Relaxed structures: amorphous Zn62In24Ga14 oxide

A learned potential made each cell by melting and quenching, and DFT then relaxed it at 0 K.

A cell of the glass, with its volume free (Ga7In11O56Zn29), relaxed in r2SCAN+rVV10:
103
Lattice="10.7958 0 0 0 10.7958 0 0 0 10.7958" pbc="T T T"
O 5.255 2.969 0.645
O 2.58 2.853 0.744
Zn 4.721 6.063 0.733
O 3.117 7.211 0.786
O 0.286 4.954 1.043
O 6.311 8.679 0.951
O 1.96 10.422 1.01
O 10.58 1.951 1.103
In 3.753 9.196 1.234
Zn 7.535 7.139 1.338
O 10.054 9.721 1.392
Zn 0.231 7.963 1.547
Ga 0.986 3.323 1.559
In 7.005 3.648 1.731
O 6.344 5.704 1.705
In 6.696 10.67 1.673
O 4.658 0.181 1.922
O 7.87 1.607 1.873
Zn 0.568 0.277 2.132
Ga 3.987 3.125 2.128
O 3.719 5.034 2.216
O 9.203 7.158 2.237
Ga 2.862 6.585 2.787
Zn 9.375 2.172 2.996
In 10.225 5.458 2.993
O 1.083 7.056 2.968
O 4.168 7.984 3.021
Zn 9.125 9.014 2.988
O 8.612 4.018 3.127
O 5.54 3.454 3.268
O 3.014 2.198 3.397
O 0.733 3.81 3.353
Ga 3.714 0.515 3.527
Zn 5.342 5.399 3.483
O 7.3 9.565 3.465
O 10.722 1.091 3.809
Zn 5.969 8.173 3.814
O 2.433 10.085 3.917
O 5.21 0.548 4.611
O 6.64 6.288 4.556
O 2.925 6.132 4.677
Zn 7.864 4.647 4.844
O 9.798 9.426 4.772
Zn 5.351 2.402 4.85
O 10.071 6.014 5.036
Zn 3.279 8.611 4.975
Zn 0.8 10.252 5.015
In 0.663 2.673 5.112
Zn 1.127 6.766 5.08
Zn 7.957 9.962 5.354
O 5.115 8.537 5.586
O 6.767 3.368 5.786
Zn 3.174 4.634 5.819
Zn 9.582 7.768 5.754
O 9.547 3.337 5.925
O 1.524 8.489 5.871
O 3.928 2.853 6.225
Zn 5.406 10.38 6.229
O 1.085 0.978 6.4
O 7.859 8.337 6.503
O 1.397 4.111 6.563
In 6.21 6.987 6.562
O 7.254 0.376 6.745
Zn 9.895 5.139 6.891
O 4.714 5.473 6.902
In 8.107 2.357 7.021
Zn 5.396 3.676 7.23
Zn 3.124 1.456 7.289
O 3.789 10.441 7.279
O 7.764 5.714 7.514
O 10.39 7.09 7.502
Zn 1.042 8.377 7.749
Ga 0.268 0.815 8.066
Zn 8.641 7.474 8.239
Ga 1.198 3.858 8.405
Zn 3.899 6.239 8.434
O 6.677 2.959 8.528
O 5.499 8.038 8.464
Zn 7.834 10.621 8.501
O 9.313 1.317 8.552
O 2.718 7.774 8.613
Ga 3.981 9.161 8.572
O 10.253 4.385 8.71
O 0.587 9.985 8.827
O 1.352 2.046 8.948
O 3.968 2.05 9.108
In 7.028 4.895 9.328
O 2.373 4.981 9.293
O 8.477 9.082 9.337
O 5.032 5.319 9.778
Zn 5.704 1.741 9.876
Zn 6.69 8.439 9.9
Zn 3.776 3.772 10.096
O 4.081 10.105 10.13
O 7.985 6.596 10.176
Zn 1.898 6.728 10.161
Zn 10.203 9.311 10.225
O 7.168 0.576 10.288
In 2.653 0.95 10.394
In 9.829 5.562 10.36
O 0.134 7.423 10.464
In 8.887 1.862 10.655
O 8.282 3.881 10.78

A cell of the glass, with its volume free (Ga6In12O56Zn29), relaxed in r2SCAN+rVV10:
103
Lattice="10.739 0 0 0 10.739 0 0 0 10.739" pbc="T T T"
O 0.827 1.971 0.009
O 6.819 3.917 0.397
O 4.521 5.901 0.594
In 6.102 7.364 0.637
Ga 0.658 0.271 0.729
O 6.598 0.881 0.672
Zn 8.142 10.293 0.738
O 9.465 4.213 0.966
O 1.796 5.092 1.039
O 3.992 2.926 1.165
O 10.018 7.183 1.191
O 9.692 0.59 1.524
O 2.721 8.321 1.469
Zn 0.737 8.382 1.482
Zn 10.038 2.5 1.699
O 7.292 8.813 1.754
Zn 5.392 1.792 1.975
Zn 2.977 6.471 1.984
Zn 5.042 4.782 2.123
O 1.816 0.478 2.194
In 0.022 5.426 2.163
In 7.734 4.383 2.331
O 6.501 6.17 2.484
In 2.587 3.302 2.647
Zn 3.34 9.737 2.625
Zn 8.714 7.762 2.743
O 0.574 3.407 2.962
Zn 6.139 9.787 2.96
O 4.696 0.35 3.069
O 5.97 3.318 3.17
O 10.282 9.025 3.181
Zn 9.389 0.012 3.407
O 8.781 2.849 3.375
O 3.565 5.044 3.411
O 9.02 5.769 3.446
O 1.305 6.555 3.383
O 4.746 8.37 3.557
O 7.532 0.229 3.811
Ga 1.634 0.717 4.015
Zn 7.296 2.097 4.293
O 2.798 2.091 4.403
In 6.048 7.055 4.438
O 2.266 9.779 4.511
In 0.794 8.181 4.585
Zn 10.401 3.078 4.709
O 7.761 8.307 4.729
O 10.667 0.941 4.795
Zn 2.278 5.509 4.91
Zn 4.369 1.008 5.057
Zn 5.273 3.903 5.07
Ga 8.494 5.306 5.164
O 6.67 5.301 5.342
Zn 3.746 8.717 5.325
Zn 6.951 10.188 5.491
O 5.983 2.155 5.71
O 0.988 4.269 5.832
O 2.202 7.305 5.848
O 9.01 3.717 6.034
O 5.106 10.099 5.978
O 9.498 6.576 6.109
O 3.8 4.568 6.184
O 4.902 7.427 6.355
Ga 8.765 8.322 6.354
Ga 10.417 0.101 6.489
O 10.68 8.944 6.474
O 8.598 10.441 6.585
O 3.481 1.505 7.033
In 2.366 3.237 7.124
Ga 4.207 5.991 7.299
In 10.328 5.105 7.381
Zn 5.352 1.581 7.557
Zn 7.809 3.201 7.575
O 7.419 8.208 7.617
O 0.735 0.929 7.709
In 1.462 7.849 7.773
In 5.32 8.906 7.901
Zn 2.558 0.269 8.206
O 3.031 9.132 8.204
Zn 7.312 6.448 8.322
O 8.485 4.877 8.387
O 2.716 6.254 8.357
O 6.146 0.043 8.477
O 0.682 3.767 8.522
O 5.518 5.846 8.549
Zn 8.11 10.582 8.523
O 6.148 2.95 8.646
O 8.67 1.824 8.844
O 0.097 6.699 8.911
Zn 10.551 2.074 9.084
O 3.218 3.611 9.216
In 1.729 5.134 9.766
In 5.076 4.343 9.906
O 8.937 9.61 9.899
O 3.421 0.412 10.05
Zn 9.484 7.784 10.098
O 5.06 8.744 10.126
Zn 7.264 2.227 10.156
Zn 8.424 4.925 10.296
O 7.752 6.753 10.268
Zn 5.31 10.731 10.272
Zn 3.012 9.128 10.355
Zn 2.802 2.168 10.503
O 0.992 9.473 10.558

A cell of the glass, with its volume free (Ga7In11O56Zn29), relaxed in r2SCAN+rVV10:
103
Lattice="10.9342 0 0 0 10.9342 0 0 0 10.9342" pbc="T T T"
O 5.659 6.188 0.05
O 6.022 3.025 0.2
In 3.699 7.162 0.247
O 4.937 0.272 0.365
Zn 7.374 1.698 0.353
Zn 4.398 2.088 0.448
In 8.321 9.389 0.641
In 0.523 5.534 0.707
O 1.899 0.351 0.752
O 10.086 10.554 0.8
O 3.024 3.063 1.127
Zn 0.728 9.645 1.291
O 8.311 5.051 1.377
O 2.262 8.472 1.368
O 0.174 3.647 1.458
O 7.615 7.591 1.645
In 3.555 10.197 1.644
Ga 9.257 3.505 1.698
In 1.55 2.025 2.121
Zn 5.733 6.8 2.097
O 8.196 2.046 2.194
O 3.81 6.125 2.178
O 4.868 8.666 2.27
O 7.804 10.253 2.393
Zn 3.566 4.265 2.522
O 0.558 6.377 2.657
Zn 2.423 7.2 2.914
In 9.462 0.326 3.054
In 8.352 6.17 3.24
O 0.078 9.714 3.193
O 2.832 0.336 3.331
Zn 6.682 2.365 3.344
O 0.035 1.663 3.436
In 6.233 9.6 3.423
O 9.434 4.366 3.62
O 4.981 3.392 3.669
O 2.063 3.732 3.738
Zn 0.395 4.692 3.698
O 5.648 0.666 3.75
O 6.332 6.082 3.833
Zn 10.801 7.888 3.754
Zn 1.663 10.028 4.334
Zn 4.077 1.585 4.42
O 9.104 7.632 4.542
O 1.81 8.044 4.523
Ga 5.349 4.85 4.777
O 8.667 0.118 5.014
Zn 0.777 1.506 5.187
O 7.424 2.505 5.157
Zn 9.045 3.522 5.325
Zn 6.675 0.596 5.491
O 6.57 9.401 5.466
O 3.65 5.343 5.558
Zn 8.662 9.172 5.588
O 2.655 2.011 5.679
Ga 2.377 3.907 5.66
O 0.889 5.153 5.778
O 1.194 10.727 6.113
In 2.023 7.001 6.243
O 10.431 2.445 6.279
O 8.897 5.169 6.421
O 6.026 4.563 6.473
O 5.089 1.453 6.592
Zn 9.073 1.077 6.718
Zn 3.049 0.19 6.802
Zn 6.564 2.781 6.925
O 3.352 9.138 6.858
In 5.355 8.735 6.988
Ga 10.526 5.485 7.142
Zn 7.4 5.843 7.24
O 9.161 10.03 7.356
Zn 4.636 5.619 7.472
O 0.158 7.207 7.465
Zn 0.126 10.254 7.634
O 2.265 3.552 7.674
O 6.026 6.997 7.719
Zn 3.959 2.45 7.919
O 8.086 2.274 7.998
Zn 0.517 2.707 7.955
O 2.995 6.604 8.025
O 5.97 10.166 8.344
O 10.499 4.321 8.63
Zn 2.584 8.451 8.628
Zn 7.822 9.95 8.722
O 3.359 0.67 8.791
O 0.159 1.049 8.869
O 4.53 4.142 8.905
Zn 2.538 4.883 9.017
Ga 8.839 3.567 9.088
Zn 10.453 7.925 9.212
O 0.96 9.328 9.163
O 7.538 4.945 9.272
Ga 4.712 10.502 9.603
O 8.438 8.333 9.723
Zn 1.676 0.231 9.8
O 3.907 8.866 10
Ga 5.856 4.535 10.137
O 7.88 0.137 10.324
Zn 9.782 0.903 10.291
O 2.258 5.799 10.606
O 10.16 6.674 10.634
O 9.099 2.73 10.717
In 8.046 6.462 10.771

A cell of the glass, with its volume free (Ga6In10O52Zn28), relaxed in r2SCAN+rVV10:
96
Lattice="10.6401 0 0 0 10.6401 0 0 0 10.6401" pbc="T T T"
Zn 8.686 10.542 0.008
In 7.876 5.486 0.22
In 6.351 8.523 0.306
O 7.19 1.56 0.389
O 1.697 6.31 0.403
O 1.523 2.875 0.495
O 4.261 7.971 0.5
Zn 3.472 9.744 0.875
Ga 5.428 1.416 1.068
O 9.851 0.829 1.307
O 4.139 4.915 1.299
Zn 0.101 6.926 1.392
O 5.395 10.254 1.405
O 8.069 9.326 1.471
O 6.741 6.859 1.623
In 2.005 4.58 1.732
O 7.421 4.136 1.813
In 8.415 2.313 1.988
O 10.587 5.105 2.104
In 1.032 1.427 2.184
In 4.563 6.77 2.263
Zn 5.633 4.133 2.395
O 2.517 10.502 2.357
Zn 9.758 9.719 2.558
O 5.205 2.259 2.731
O 10.047 7.831 2.9
Zn 6.819 9.963 2.86
Zn 8.14 7.218 2.976
O 2.193 2.869 3.134
O 2.54 6.122 3.278
O 9.747 2.898 3.45
O 4.776 8.416 3.547
O 7.68 0.924 3.65
Ga 9.713 4.718 3.65
O 0.146 0.224 3.806
O 5.264 5.469 3.814
Ga 3.722 2.222 3.883
In 3.151 9.568 4.097
O 8.143 5.576 4.222
O 7.489 8.593 4.283
Ga 1.317 6.644 4.573
Zn 9.533 1.488 4.747
O 4.177 0.664 4.834
Zn 3.613 5.183 4.771
Zn 6.245 1.113 4.978
Zn 6.508 4.671 5.043
O 1.555 8.419 5.03
O 0.016 5.49 5.089
O 3.902 3.397 5.282
In 5.69 8.07 5.425
Zn 0.58 10.029 5.517
Ga 8.236 9.395 5.805
O 6.535 2.896 5.851
O 2.513 6.031 6.115
Zn 8.368 6.261 6.071
O 9.475 0.02 6.195
O 3.959 8.852 6.232
O 6.573 10.097 6.241
O 10.198 2.638 6.287
O 6.228 6.288 6.352
Zn 8.218 3.032 6.815
Zn 10.465 4.56 6.812
O 8.823 7.957 6.812
Zn 3.703 0.013 6.878
O 1.747 0.058 6.927
Zn 4.661 2.654 6.864
Zn 2.505 7.822 6.887
Zn 1.259 2.024 7.021
O 8.586 4.84 7.322
Zn 2.641 4.85 7.703
O 2.86 2.917 7.796
O 4.829 1.082 7.926
Zn 6.493 0.221 8.101
Zn 9.688 0.737 8.062
O 7.941 1.677 8.241
Zn 5.999 5.836 8.219
O 0.805 4.755 8.453
O 1.747 7.815 8.621
O 4.068 5.603 8.839
O 0.546 1.677 8.857
In 8.646 8.115 8.872
Zn 1.233 9.734 8.889
O 9.949 9.754 9.202
Zn 0.558 6.386 9.389
O 7.244 9.699 9.418
O 6.47 4.266 9.473
O 6.952 6.975 9.485
In 2.66 1.791 9.604
Ga 7.567 2.8 9.659
Zn 0.141 3.36 9.778
Zn 3.148 7.005 9.894
O 2.679 10.41 9.92
Zn 4.632 4.25 10.184
O 9.545 6.827 10.331
O 9.024 3.657 10.392
O 4.422 2.353 10.534

A cell of the glass, with its volume free (Ga7In11O55Zn28), relaxed in r2SCAN+rVV10:
101
Lattice="10.7334 0 0 0 10.7334 0 0 0 10.7334" pbc="T T T"
O 9.23 6.396 0.04
O 7.665 1.844 0.321
Zn 1.906 2.037 0.421
O 9.036 9.696 0.5
O 4.181 6.472 0.732
Zn 0.107 7.132 0.746
O 6.798 7.324 0.699
Zn 10.499 4.527 0.829
Zn 2.536 5.279 0.764
O 5.761 10.288 0.767
Zn 7.736 5.598 1.023
O 0.243 1.152 1.1
Zn 6.491 3.177 1.132
Zn 7.51 0.054 1.242
Zn 9.278 2.062 1.42
O 0.977 8.683 1.477
O 3.487 9.238 1.498
In 5.458 8.399 1.779
O 0.891 5.649 1.887
Zn 4.422 0.331 2.002
O 9.122 3.89 2.021
O 2.937 1.619 2.082
Ga 4.841 5.685 2.324
O 6.508 4.847 2.427
In 10.035 9.779 2.386
O 5.617 2.061 2.58
O 3.49 4.522 2.671
O 8.578 0.67 2.781
Zn 1.203 1.4 2.919
Ga 2.34 9.145 2.97
Ga 3.978 2.843 3.11
O 9.783 7.931 3.335
O 6.981 8.931 3.302
O 4.853 7.182 3.37
Zn 0.56 6.603 3.612
O 0.962 10.335 3.635
Zn 9.8 3.651 3.795
O 3.934 10.14 3.833
Zn 7.124 1.449 3.907
O 2.087 7.756 4.185
Zn 7.029 4.785 4.336
Ga 8.262 7.935 4.304
O 0.474 2.355 4.374
O 8.01 3.102 4.689
O 0.053 5.1 4.778
O 3.44 2.608 4.864
Zn 3.801 6.785 4.938
In 5.702 9.415 4.916
O 8.317 6.21 5.101
Zn 3.608 0.744 5.249
O 5.884 0.745 5.344
In 1.673 3.734 5.438
Zn 0.354 0.266 5.491
O 5.749 5.506 5.542
O 9.188 0.657 5.806
Zn 1.859 8.787 5.818
O 2.814 5.415 5.887
O 7.581 8.693 5.918
O 4.795 8.057 6.148
Ga 8.699 2.352 6.265
Ga 9.628 5.343 6.296
O 2.215 10.723 6.349
O 10.669 9.141 6.383
Zn 4.458 4.735 6.684
O 10.08 3.465 6.759
In 6.821 6.832 6.786
Zn 5.759 1.574 7.078
In 8.785 9.915 7.243
O 2.156 7.792 7.454
O 1.957 3.57 7.612
O 8.133 5.281 7.627
O 10.728 6.178 7.603
O 7.533 2.254 7.696
O 5.18 3.368 7.751
Zn 4.238 7.816 7.972
Ga 0.342 8.173 7.984
In 2.042 5.732 8.067
Zn 2.59 10.486 8.316
O 4.472 0.871 8.366
O 4.103 5.851 8.414
In 0.283 2.525 8.477
Zn 6.925 3.972 8.534
O 9.271 8.261 8.472
O 9.822 0.792 8.666
O 6.317 7.408 8.712
In 3.537 2.724 8.853
O 7.263 10.183 8.851
Zn 9.491 5.529 9.06
Zn 8.021 1.231 9.307
O 1.874 1.35 9.315
O 3.872 9.174 9.279
O 1.066 9.363 9.327
Zn 5.422 10.3 9.497
O 10.256 3.865 9.827
Zn 5.396 6.089 9.937
In 7.884 8.295 9.965
O 1.58 6.528 10.081
Zn 10.576 10.55 10.209
O 6.577 4.505 10.375
O 2.878 3.605 10.6
In 2.498 8.359 10.593

A cell of the glass, with its volume free (Ga6In12O56Zn29), relaxed in r2SCAN+rVV10:
103
Lattice="10.9021 0 0 0 10.9021 0 0 0 10.9021" pbc="T T T"
O 5.616 5.324 0.013
O 8.515 3.205 0.22
Zn 8.13 9.704 0.176
O 2.771 2.276 0.549
Zn 4.269 1.077 0.582
Zn 1.529 8.188 0.685
Zn 0.913 5.139 0.78
O 3.554 8.227 0.78
O 0.857 10.046 0.79
Zn 1.19 1.295 0.876
Ga 9.407 7.16 0.884
O 5.798 2.334 1.047
O 7.729 0.312 1.281
O 2.814 5.107 1.3
In 6.614 4.207 1.523
O 0.219 6.88 1.566
Zn 9.48 3.647 1.753
O 7.984 5.933 1.79
Zn 6.809 7.538 1.78
O 8.555 8.504 1.934
Zn 3.326 3.34 2.188
O 4.453 0.117 2.303
O 10.851 1.183 2.332
Zn 6.216 0.902 2.381
O 0.19 4.23 2.501
Zn 3.959 9.045 2.588
Ga 0.609 10.256 2.633
Zn 8.98 0.356 2.727
Zn 3.837 5.997 2.732
O 5.207 7.425 2.773
O 4.966 4.3 2.974
O 8.061 3.659 3.141
O 2.18 9.699 3.28
Zn 0.608 5.99 3.508
Zn 0.625 2.648 3.597
O 2.514 2.343 3.702
Zn 8.353 5.541 3.717
Zn 9.016 8.487 3.848
O 7.449 0.854 3.904
O 2.447 6.547 3.9
O 10.152 10.071 3.868
In 3.286 0.343 4.167
O 9.754 6.757 4.332
Zn 8.354 2.43 4.634
O 4.709 9.564 4.593
In 5.764 7.68 4.758
In 5.596 3.866 4.932
O 6.834 5.777 4.928
O 7.438 8.916 4.945
O 10.249 2.1 5.023
O 4.711 1.513 5.323
In 6.196 10.863 5.286
O 0.72 5.084 5.509
Zn 10.812 0.145 5.574
In 2.698 5.883 5.847
O 1.839 0.487 5.866
O 7.132 3.015 5.966
O 3.854 4.19 5.954
Zn 10.31 6.429 6.145
In 2.922 2.388 6.268
O 4.734 6.849 6.289
In 10.524 3.496 6.569
Zn 8.11 9.149 6.741
Zn 7.402 5.851 6.765
O 9.726 10.165 6.875
O 9.218 5.042 7.175
O 2.387 7.476 7.208
O 6.954 10.832 7.236
O 1.385 3.121 7.447
Ga 4.139 8.049 7.502
O 4.136 9.848 7.545
Zn 2.345 10.698 7.67
Zn 7.549 3.273 7.829
O 7.564 7.613 7.802
Zn 8.766 0.6 7.888
O 10.61 7.097 7.92
O 9.3 2.452 8.016
O 3.367 1.493 8.231
In 5.258 0.562 8.345
O 6.571 4.927 8.274
Ga 1.239 7.861 8.561
O 1.162 9.69 8.825
Zn 9.153 7.957 8.853
Zn 10.106 5.36 8.987
O 6.369 2.199 9.107
O 3.504 4.377 9.227
O 4.686 7.508 9.228
In 2.071 2.889 9.394
Zn 5.292 3.813 9.354
In 6.755 6.543 9.599
O 8.963 0.223 9.798
Zn 9.91 2.58 9.891
O 0.543 1.342 9.95
Ga 10.761 10.412 10
O 0.321 4.188 10.067
O 1.674 6.931 10.083
O 8.838 6.33 10.156
O 4.998 10.677 10.273
O 9.831 8.734 10.432
In 3.568 6.037 10.461
Ga 4.845 8.895 10.535
Zn 7.375 1.629 10.747
O 6.625 8.344 10.865
